Relaxed structures from a DFT study of the gas-phase silylation Pt(MeCp)(CH3)3 + Si2H6 → Pt(MeCp)(SiH3)(CH3)2 + SiH3CH3

They can include metastable forms and fragments. Learned potentials proposed many of the starting structures.

A free molecule (8 C, 16 H, 1 Pt and 1 Si atoms, singlet), relaxed in ωB97X-D3(BJ):
26
pbc="F F F"
Pt -0.137 -0.282 -0.423
C -1.19 0.249 -2.115
H -1.758 1.175 -1.939
H -0.559 0.39 -3.004
H -1.9 -0.565 -2.332
C 0.948 -1.522 -1.664
H 1.208 -1.068 -2.63
H 0.329 -2.411 -1.865
H 1.877 -1.843 -1.167
C 0.665 1.471 2.357
H 1.741 1.331 2.178
H 0.361 2.424 1.9
H 0.508 1.549 3.445
C -0.131 0.326 1.802
C -1.475 0.383 1.317
H -2.094 1.278 1.275
C -1.901 -0.959 1.008
H -2.882 -1.244 0.631
C -0.815 -1.826 1.242
H -0.805 -2.903 1.076
C 0.299 -1.035 1.698
H 1.274 -1.415 2.002
Si 1.338 1.324 -1.097
H 0.819 2.684 -0.763
H 1.64 1.316 -2.553
H 2.639 1.174 -0.378
